Relaxed structures: P-421c Pd4S(100) on P63/mmc Ti(0001)

1 cell of Pd4S(100) on 4 of Ti(0001), with [010] along [1-100]; the film is strained by +4.7% and −1.2% in the plane and −1.8% along its normal. The learned potential PET-MAD placed the film on the substrate, for up to three pairs of terminations. DFT then relaxed up to 6 Å on each side of the interface, with the rest of the substrate held and the rest of the film rigid, and the same atoms of each slab alone.

The interface (20 Pd, 5 S and 20 Ti atoms), relaxed in r2SCAN+rVV10:
45
Lattice="0 5.0749 0 -5.86 0 0 0 0 35.84" pbc="T T F"
Ti -4.404 0.847 6.63
Ti -1.474 0.847 6.63
Ti -2.939 3.385 6.63
Ti -0.009 3.385 6.63
Ti -2.93 1.69 8.801
Ti 0 1.69 8.801
Ti -4.395 4.228 8.801
Ti -1.465 4.228 8.801
Ti -4.395 0.846 11.16
Ti -1.465 0.846 11.16
Ti -2.93 3.383 11.16
Ti 0 3.383 11.16
Ti -5.836 1.715 13.497
Ti -2.94 1.68 13.48
Ti -1.459 4.213 13.499
Ti -4.417 4.252 13.507
Ti -4.375 0.857 15.749
Ti -1.458 0.858 15.677
Ti -2.958 3.381 15.716
Ti -0.014 3.386 15.763
Pd -2.891 5.024 17.706
Pd -0.015 0.106 17.753
Pd -1.651 2.433 17.764
Pd -4.41 2.541 17.859
S -0.271 3.351 19.45
Pd -4.214 4.596 20.036
Pd -1.337 0.075 20.363
Pd -2.357 2.584 20.529
Pd -5.215 1.985 20.972
S -3.217 0.779 21.746
Pd -5.279 4.485 22.56
Pd -2.372 4.043 22.938
Pd -1.269 1.502 23.091
Pd -4.203 1.924 23.512
S -0.382 3.257 24.177
Pd -4.038 4.75 25.064
Pd -1.052 5.006 25.468
Pd -2.423 2.416 25.607
Pd -5.354 2.314 25.999
S -2.948 0.539 26.906
Pd -4.927 4.537 27.707
Pd -1.949 3.853 27.979
Pd -1.053 1.328 28.139
Pd -4.038 2.002 28.297
S -0.063 3.103 29.205

The strained slab of P-421c Pd4S(100) alone (20 Pd and 5 S atoms), relaxed in r2SCAN+rVV10:
25
Lattice="0 5.0749 0 -5.86 0 0 0 0 25.6" pbc="T T F"
Pd -5.58 0.027 6.972
Pd -2.872 4.326 7.428
Pd -4.74 2.45 7.69
Pd -1.99 1.714 7.762
S -0.814 3.578 8.122
Pd -4.477 0.213 9.38
Pd -1.483 5.07 9.848
Pd -3.232 2.787 10.033
Pd -0.253 2.523 10.125
S -3.27 0.805 11.182
Pd -5.268 4.516 11.9
Pd -2.4 4.069 12.301
Pd -1.297 1.528 12.454
Pd -4.23 1.95 12.875
S -0.41 3.283 13.541
Pd -4.066 4.776 14.427
Pd -1.08 5.032 14.831
Pd -2.451 2.442 14.97
Pd -5.381 2.34 15.362
S -2.976 0.565 16.269
Pd -4.955 4.563 17.07
Pd -1.977 3.879 17.342
Pd -1.081 1.354 17.502
Pd -4.066 2.028 17.66
S -0.09 3.129 18.569

The interface (20 Pd, 5 S and 20 Ti atoms), relaxed in r2SCAN+rVV10:
45
Lattice="0 5.0749 0 -5.86 0 0 0 0 35.84" pbc="T T F"
Ti -4.404 0.847 6.87
Ti -1.474 0.847 6.87
Ti -2.939 3.385 6.87
Ti -0.009 3.385 6.87
Ti -2.93 1.69 9.041
Ti 0 1.69 9.041
Ti -4.395 4.228 9.041
Ti -1.465 4.228 9.041
Ti -4.395 0.846 11.4
Ti -1.465 0.846 11.4
Ti -2.93 3.383 11.4
Ti 0 3.383 11.4
Ti -5.83 1.642 13.659
Ti -3.04 1.797 13.736
Ti -1.496 4.111 13.688
Ti -4.276 4.318 13.793
Ti -1.538 0.737 15.736
Ti -5.766 3.456 15.857
Ti -4.434 0.93 16.032
Ti -2.876 3.377 16.24
S -0.797 2.031 17.471
Pd -3.048 0.326 18.036
Pd -0.063 5.04 18.179
Pd -4.574 2.733 18.34
Pd -1.913 3.04 19.097
S -3.742 4.306 20.044
Pd -1.747 0.609 20.569
Pd -4.701 1.086 20.941
Pd -5.767 3.581 21.093
Pd -2.784 3.083 21.688
S -0.748 1.778 22.347
Pd -2.789 0.405 23.13
Pd -5.712 5.058 23.555
Pd -4.61 2.517 23.708
Pd -1.683 2.938 24.129
S -3.761 4.335 24.812
Pd -0.819 0.975 25.891
Pd -3.672 1.254 25.937
Pd -5.501 3.521 26.19
Pd -2.505 3.791 26.603
S -0.237 1.981 27.899
Pd -4.866 0.14 28.239
Pd -2.194 0.895 28.333
Pd -4.048 2.768 28.596
Pd -1.364 3.558 28.966

The strained slab of P-421c Pd4S(100) alone (20 Pd and 5 S atoms), relaxed in r2SCAN+rVV10:
25
Lattice="0 5.0749 0 -5.86 0 0 0 0 25.6" pbc="T T F"
S -0.918 1.532 7.075
Pd -2.807 0.353 7.874
Pd -5.833 4.8 8.141
Pd -4.866 2.224 8.266
Pd -1.878 2.856 8.673
S -3.893 4.025 9.312
Pd -1.568 0.571 10.282
Pd -4.489 0.831 10.603
Pd -5.786 3.39 10.776
Pd -2.864 3.116 11.215
S -0.803 1.715 12.05
Pd -2.806 0.366 12.739
Pd -5.73 5.019 13.163
Pd -4.628 2.478 13.317
Pd -1.701 2.9 13.737
S -3.779 4.296 14.421
Pd -0.836 0.937 15.499
Pd -3.69 1.216 15.546
Pd -5.519 3.483 15.799
Pd -2.523 3.753 16.211
S -0.255 1.942 17.508
Pd -4.883 0.102 17.848
Pd -2.212 0.857 17.942
Pd -4.065 2.73 18.204
Pd -1.381 3.519 18.575
